Relaxed structures from a DFT study of the Σ51 (772)[1-10] symmetric tilt grain boundary in bcc W

They can include metastable forms and reference structures, such as a clean host or a free molecule. Learned potentials proposed many of the starting structures, and made any amorphous part.

One form of the boundary (W162), relaxed in r2SCAN:
162
Lattice="8.9633 0 0 4.4816 11.3155 0 0 0 25.8985" pbc="T T T"
W 10.081 9.763 0.045
W 5.605 9.762 0.052
W 3.362 8.22 0.351
W 7.842 8.231 0.356
W 5.602 6.658 0.655
W 10.084 6.662 0.653
W 7.842 5.088 0.934
W 3.362 5.078 0.957
W 5.599 3.517 1.252
W 10.087 3.522 1.251
W 7.844 1.965 1.53
W 3.362 1.97 1.591
W 1.144 0.39 1.902
W 5.58 0.387 1.903
W 7.844 10.191 2.306
W 12.324 10.161 2.254
W 5.608 8.704 2.616
W 10.078 8.702 2.615
W 3.361 7.146 2.811
W 7.843 7.145 2.806
W 5.6 5.556 3.062
W 10.085 5.556 3.059
W 3.362 3.905 3.535
W 7.842 3.93 3.458
W 1.081 2.329 3.696
W 5.644 2.327 3.696
W 7.845 0.743 3.932
W 3.363 0.761 4.162
W 5.6 10.709 4.794
W 10.087 10.71 4.795
W 7.843 9.157 4.97
W 12.324 9.164 4.985
W 3.361 6.062 5.126
W 7.842 6.081 5.126
W 5.599 7.578 5.053
W 10.086 7.577 5.055
W 5.685 4.27 5.407
W 10 4.273 5.404
W 7.833 1.846 6.13
W 2.008 1.968 6.205
W 4.707 1.968 6.205
W 3.36 4.282 6.923
W 7.845 4.332 6.974
W 5.601 6.053 7.244
W 10.085 6.054 7.244
W 3.362 7.551 7.322
W 7.842 7.581 7.328
W 5.609 9.14 7.407
W 10.075 9.139 7.409
W 7.843 10.766 7.491
W 12.323 10.647 7.661
W 1.056 0.765 8.247
W 5.665 0.764 8.246
W 3.362 2.342 8.651
W 7.843 2.387 8.704
W 5.593 3.93 8.9
W 10.093 3.933 8.905
W 3.361 5.562 9.304
W 7.843 5.582 9.334
W 5.6 7.152 9.558
W 10.085 7.156 9.56
W 7.842 8.718 9.755
W 12.324 8.708 9.755
W 5.605 10.198 10.055
W 10.08 10.198 10.057
W 3.361 0.404 10.419
W 7.841 0.419 10.456
W 1.124 1.985 10.793
W 5.598 1.983 10.797
W 3.362 3.533 11.128
W 7.842 3.539 11.136
W 5.598 5.097 11.429
W 10.087 5.101 11.432
W 3.358 6.677 11.717
W 7.846 6.682 11.721
W 5.6 8.239 12.007
W 10.085 8.24 12.019
W 7.846 9.781 12.307
W 12.32 9.777 12.307
W 1.124 0.01 12.638
W 5.598 0.003 12.648
W 3.364 1.553 12.995
W 7.84 1.553 13.001
W 5.603 3.084 13.306
W 10.082 3.096 13.3
W 3.361 4.654 13.602
W 7.843 4.657 13.604
W 5.603 6.227 13.883
W 10.083 6.237 13.906
W 3.358 7.793 14.2
W 7.846 7.798 14.201
W 10.083 9.346 14.54
W 5.601 9.35 14.479
W 7.864 10.929 14.853
W 12.301 10.925 14.851
W 1.121 1.155 15.203
W 5.601 1.125 15.255
W 3.367 2.614 15.565
W 7.837 2.611 15.565
W 5.601 4.17 15.755
W 10.084 4.17 15.76
W 3.36 5.76 16.009
W 7.845 5.76 16.011
W 5.603 7.385 16.407
W 10.083 7.411 16.484
W 7.801 8.988 16.645
W 12.364 8.987 16.646
W 5.6 10.572 16.881
W 10.082 10.554 17.111
W 3.358 0.606 17.744
W 7.845 0.607 17.743
W 1.121 2.152 17.934
W 5.602 2.159 17.919
W 3.359 3.739 18.004
W 7.846 3.738 18.002
W 5.603 5.235 18.075
W 10.084 5.253 18.075
W 3.445 7.043 18.353
W 7.76 7.045 18.356
W 5.612 9.469 19.08
W 8.738 9.348 19.154
W 11.437 9.348 19.154
W 5.6 6.984 19.923
W 10.085 7.033 19.873
W 3.36 5.262 20.193
W 7.844 5.263 20.194
W 5.603 3.735 20.277
W 10.083 3.764 20.271
W 5.602 0.55 20.44
W 3.37 2.176 20.358
W 7.835 2.175 20.357
W 1.122 0.668 20.61
W 7.78 10.552 21.196
W 12.388 10.551 21.196
W 10.083 8.973 21.6
W 5.602 8.929 21.654
W 7.852 7.385 21.849
W 3.352 7.382 21.854
W 5.602 5.733 22.283
W 10.084 5.753 22.253
W 3.36 4.16 22.509
W 7.845 4.163 22.507
W 1.12 2.608 22.704
W 5.603 2.597 22.704
W 3.365 1.118 23.007
W 7.84 1.118 23.004
W 5.604 10.897 23.405
W 10.084 10.912 23.368
W 7.847 9.333 23.746
W 12.321 9.33 23.742
W 5.603 7.776 24.085
W 10.083 7.782 24.077
W 3.358 6.215 24.381
W 7.847 6.218 24.378
W 5.599 4.633 24.67
W 10.087 4.638 24.666
W 3.36 3.075 24.968
W 7.845 3.076 24.956
W 1.125 1.538 25.256
W 5.598 1.535 25.256
W 7.847 11.313 25.598
W 12.321 11.305 25.587

One form of the boundary (W78), relaxed in r2SCAN:
78
Lattice="4.4816 0 0 0 11.3155 0 0 0 25.1224" pbc="T T T"
W 0 8.487 0.148
W 2.241 6.926 0.516
W 0 5.374 0.847
W 2.241 3.824 1.137
W 0 2.272 1.383
W 2.241 0.725 1.625
W 0 10.478 1.961
W 2.241 8.919 2.305
W 0 7.367 2.73
W 2.241 5.809 3.076
W 0 4.269 3.394
W 2.241 2.72 3.57
W 0 1.118 3.826
W 2.241 10.883 4.057
W 0 9.462 4.543
W 2.241 7.965 4.769
W 0 6.188 5.312
W 2.241 4.584 5.735
W 2.241 1.326 5.811
W 0 2.894 5.826
W 2.241 6.984 7.047
W 0 8.552 7.032
W 2.241 10.242 7.123
W 0 0.531 7.546
W 2.241 2.308 8.089
W 0 3.804 8.315
W 2.241 5.225 8.801
W 0 6.776 9.032
W 2.241 8.378 9.288
W 0 9.927 9.464
W 2.241 0.151 9.782
W 0 1.709 10.128
W 2.241 3.261 10.553
W 0 4.821 10.897
W 2.241 6.383 11.233
W 0 7.93 11.475
W 2.241 9.481 11.721
W 0 11.032 12.011
W 2.241 1.268 12.342
W 0 2.829 12.71
W 2.241 4.39 13.077
W 0 5.941 13.408
W 2.241 7.492 13.698
W 0 9.043 13.945
W 2.241 10.59 14.186
W 0 0.837 14.522
W 2.241 2.397 14.866
W 0 3.949 15.291
W 2.241 5.507 15.637
W 0 7.046 15.955
W 2.241 8.596 16.131
W 0 10.197 16.387
W 2.241 0.433 16.618
W 0 1.854 17.104
W 2.241 3.35 17.33
W 0 5.127 17.874
W 2.241 6.732 18.296
W 0 8.421 18.387
W 2.241 9.99 18.372
W 0 2.764 19.594
W 2.241 4.332 19.608
W 2.241 1.074 19.684
W 0 10.785 20.107
W 2.241 9.008 20.65
W 0 7.511 20.877
W 2.241 6.091 21.362
W 0 4.54 21.594
W 2.241 2.938 21.849
W 0 1.388 22.025
W 2.241 11.165 22.343
W 0 9.607 22.689
W 2.241 8.055 23.114
W 0 6.495 23.459
W 2.241 4.932 23.794
W 0 3.386 24.036
W 2.241 1.834 24.282
W 0 0.284 24.572
W 2.241 10.048 24.904

One form of the boundary (W78), relaxed in r2SCAN:
78
Lattice="4.4816 0 0 0 11.3155 0 0 0 25.0698" pbc="T T T"
W 3.361 7.061 0.134
W 1.12 5.514 0.463
W 3.361 3.965 0.795
W 1.12 2.414 1.022
W 3.361 0.867 1.289
W 1.12 10.622 1.604
W 3.361 9.056 1.954
W 1.12 7.492 2.319
W 3.361 5.942 2.679
W 1.12 4.407 2.99
W 3.361 2.862 3.25
W 1.12 1.302 3.494
W 3.361 11.057 3.764
W 1.12 9.489 4.11
W 3.361 7.913 4.487
W 1.12 6.388 4.923
W 3.361 4.878 5.28
W 1.12 3.329 5.485
W 3.361 1.758 5.646
W 1.12 0.148 5.945
W 3.361 9.901 6.193
W 1.12 8.455 6.621
W 3.361 6.867 7.177
W 1.12 5.299 7.658
W 1.12 2.06 7.808
W 3.361 3.628 7.787
W 3.361 0.402 7.925
W 1.12 7.786 9.041
W 3.361 9.255 8.978
W 1.12 11.196 9.464
W 3.361 1.795 9.958
W 1.12 3.277 10.124
W 3.361 4.809 10.279
W 1.12 6.16 10.889
W 3.361 7.713 11.121
W 1.12 9.298 11.339
W 3.361 10.882 11.583
W 1.12 1.144 11.963
W 3.361 2.749 12.345
W 1.12 4.254 12.669
W 3.361 5.802 12.998
W 1.12 7.35 13.329
W 3.361 8.902 13.557
W 1.12 10.448 13.824
W 3.361 0.694 14.139
W 1.12 2.26 14.489
W 3.361 3.823 14.854
W 1.12 5.373 15.214
W 3.361 6.908 15.525
W 1.12 8.454 15.785
W 3.361 10.014 16.029
W 1.12 0.259 16.299
W 3.361 1.827 16.645
W 1.12 3.402 17.022
W 3.361 4.927 17.458
W 1.12 6.438 17.815
W 3.361 7.987 18.02
W 1.12 9.558 18.181
W 3.361 11.167 18.48
W 1.12 1.415 18.728
W 3.361 2.86 19.156
W 1.12 4.449 19.711
W 3.361 6.016 20.193
W 1.12 7.687 20.322
W 3.361 9.256 20.343
W 1.12 10.913 20.46
W 1.12 2.06 21.513
W 3.361 3.53 21.576
W 3.361 0.12 21.999
W 1.12 9.521 22.493
W 3.361 8.039 22.658
W 1.12 6.506 22.814
W 3.361 5.156 23.424
W 1.12 3.603 23.656
W 3.361 2.018 23.874
W 1.12 0.434 24.118
W 3.361 10.172 24.497
W 1.12 8.566 24.88

One form of the boundary (W78), relaxed in r2SCAN:
78
Lattice="4.4816 0 0 0 11.3155 0 0 0 25.1408" pbc="T T T"
W 3.361 7.063 0.223
W 1.12 5.514 0.472
W 3.361 3.931 0.797
W 1.12 2.371 1.008
W 3.361 0.822 1.248
W 1.12 10.596 1.576
W 3.361 9.051 1.967
W 1.12 7.484 2.342
W 3.361 5.925 2.685
W 1.12 4.379 2.974
W 3.361 2.829 3.23
W 1.12 1.279 3.487
W 3.361 11.048 3.776
W 1.12 9.489 4.119
W 3.361 7.922 4.494
W 1.12 6.377 4.885
W 3.361 4.836 5.213
W 1.12 3.286 5.453
W 3.361 1.727 5.664
W 1.12 0.144 5.988
W 3.361 9.91 6.237
W 1.12 8.436 6.64
W 3.361 6.856 7.086
W 1.12 5.283 7.527
W 3.361 3.627 7.677
W 1.12 2.08 7.838
W 3.361 0.405 8.057
W 3.361 9.139 8.96
W 1.12 7.7 9.078
W 3.361 5.542 9.542
W 1.12 11.199 9.489
W 3.361 2.042 9.953
W 1.12 3.481 10.071
W 1.12 6.063 10.974
W 3.361 7.738 11.193
W 1.12 9.285 11.354
W 3.361 10.941 11.505
W 1.12 1.199 11.945
W 3.361 2.778 12.392
W 1.12 4.252 12.794
W 3.361 5.802 13.043
W 1.12 7.384 13.367
W 3.361 8.944 13.578
W 1.12 10.494 13.818
W 3.361 0.72 14.146
W 1.12 2.264 14.537
W 3.361 3.831 14.912
W 1.12 5.391 15.255
W 3.361 6.937 15.544
W 1.12 8.487 15.801
W 3.361 10.037 16.058
W 1.12 0.267 16.347
W 3.361 1.827 16.689
W 1.12 3.393 17.064
W 3.361 4.938 17.455
W 1.12 6.48 17.783
W 3.361 8.029 18.023
W 1.12 9.589 18.234
W 3.361 11.172 18.559
W 1.12 1.406 18.808
W 3.361 2.88 19.21
W 1.12 4.459 19.656
W 3.361 6.032 20.097
W 1.12 7.689 20.248
W 3.361 9.236 20.408
W 1.12 10.91 20.627
W 1.12 2.177 21.531
W 3.361 3.615 21.648
W 3.361 0.116 22.06
W 1.12 5.774 22.112
W 1.12 9.273 22.524
W 3.361 7.835 22.641
W 3.361 5.252 23.545
W 1.12 3.578 23.764
W 3.361 2.031 23.924
W 1.12 0.375 24.075
W 3.361 10.117 24.516
W 1.12 8.538 24.962

The cleaved cell (W78), relaxed in r2SCAN:
78
Lattice="4.4816 0 0 0 11.3155 0 0 0 38.1224" pbc="T T F"
W 2.244 7.398 7.04
W 0.003 8.852 7.276
W 2.244 10.408 7.561
W 0.003 0.582 7.831
W 2.244 2.151 8.16
W 0.003 3.673 8.446
W 2.244 5.245 8.713
W 0.003 6.765 8.953
W 2.244 8.361 9.342
W 0.003 9.904 9.651
W 2.244 0.159 9.962
W 0.003 1.704 10.262
W 2.244 3.258 10.585
W 0.003 4.792 10.884
W 2.244 6.338 11.21
W 0.003 7.88 11.526
W 2.244 9.447 11.856
W 0.003 11.014 12.158
W 2.244 1.276 12.449
W 0.003 2.833 12.791
W 2.244 4.385 13.119
W 0.003 5.926 13.446
W 2.244 7.46 13.757
W 0.003 9.007 14.036
W 2.244 10.563 14.29
W 0.003 0.818 14.614
W 2.244 2.382 14.942
W 0.003 3.933 15.347
W 2.244 5.485 15.688
W 0.003 7.02 16.021
W 2.244 8.57 16.205
W 0.003 10.179 16.468
W 2.244 0.423 16.711
W 0.003 1.852 17.17
W 2.244 3.352 17.398
W 0.003 5.115 17.947
W 2.244 6.714 18.374
W 2.244 9.963 18.445
W 0.003 8.393 18.463
W 2.244 1.056 19.748
W 0.003 2.735 19.66
W 2.244 4.305 19.677
W 0.003 10.773 20.176
W 2.244 9.01 20.724
W 0.003 7.51 20.953
W 2.244 6.081 21.412
W 0.003 4.521 21.655
W 2.244 2.912 21.917
W 0.003 1.362 22.102
W 2.244 11.143 22.435
W 0.003 9.59 22.775
W 2.244 8.039 23.181
W 0.003 6.475 23.509
W 2.244 4.905 23.832
W 0.003 3.349 24.086
W 2.244 1.802 24.366
W 0.003 0.268 24.676
W 2.244 10.043 25.003
W 0.003 8.491 25.332
W 2.244 6.934 25.673
W 0.003 5.356 25.965
W 2.244 3.789 26.267
W 0.003 2.222 26.596
W 2.244 0.681 26.912
W 0.003 10.45 27.238
W 2.244 8.916 27.537
W 0.003 7.362 27.86
W 2.244 5.817 28.16
W 0.003 4.246 28.471
W 2.244 2.703 28.78
W 0.003 1.107 29.169
W 2.244 10.903 29.409
W 0.003 9.331 29.677
W 2.244 7.809 29.962
W 0.003 6.24 30.291
W 2.244 4.75 30.561
W 0.003 3.195 30.846
W 2.244 1.74 31.083

The cleaved cell (W78), relaxed in r2SCAN:
78
Lattice="4.4816 0 0 0 11.3155 0 0 0 38.1224" pbc="T T F"
W 2.244 2.369 7.04
W 0.003 3.819 7.286
W 2.244 5.363 7.588
W 0.003 6.843 7.862
W 2.244 8.402 8.17
W 0.003 9.927 8.431
W 2.244 0.188 8.684
W 0.003 1.713 8.921
W 2.244 3.314 9.353
W 0.003 4.849 9.68
W 2.244 6.407 10.008
W 0.003 7.939 10.295
W 2.244 9.493 10.564
W 0.003 11.041 10.842
W 2.244 1.29 11.155
W 0.003 2.848 11.522
W 2.244 4.416 11.901
W 0.003 5.96 12.234
W 2.244 7.503 12.522
W 0.003 9.059 12.777
W 2.244 10.609 13.023
W 0.003 0.863 13.344
W 2.244 2.421 13.687
W 0.003 3.965 14.116
W 2.244 5.521 14.454
W 0.003 7.05 14.778
W 2.244 8.606 14.953
W 0.003 10.206 15.214
W 2.244 0.447 15.44
W 0.003 1.867 15.912
W 2.244 3.36 16.151
W 0.003 5.142 16.697
W 2.244 6.747 17.121
W 0.003 8.435 17.213
W 2.244 9.998 17.19
W 0.003 2.752 18.415
W 2.244 4.328 18.429
W 2.244 1.074 18.499
W 0.003 10.784 18.93
W 2.244 9.019 19.47
W 0.003 7.52 19.693
W 2.244 6.097 20.163
W 0.003 4.545 20.395
W 2.244 2.939 20.666
W 0.003 1.393 20.844
W 2.244 11.17 21.171
W 0.003 9.614 21.513
W 2.244 8.058 21.927
W 0.003 6.496 22.258
W 2.244 4.923 22.588
W 0.003 3.369 22.843
W 2.244 1.815 23.11
W 0.003 0.277 23.409
W 2.244 10.05 23.74
W 0.003 8.497 24.074
W 2.244 6.944 24.431
W 0.003 5.38 24.741
W 2.244 3.818 25.041
W 0.003 2.267 25.324
W 2.244 0.725 25.62
W 0.003 10.486 25.925
W 2.244 8.936 26.25
W 0.003 7.364 26.619
W 2.244 5.807 26.945
W 0.003 4.248 27.259
W 2.244 2.712 27.538
W 0.003 1.159 27.841
W 2.244 10.939 28.139
W 0.003 9.372 28.462
W 2.244 7.831 28.782
W 0.003 6.225 29.188
W 2.244 4.704 29.426
W 0.003 3.133 29.683
W 2.244 1.61 29.96
W 0.003 0.054 30.277
W 2.244 9.881 30.55
W 0.003 8.331 30.845
W 2.244 6.876 31.082
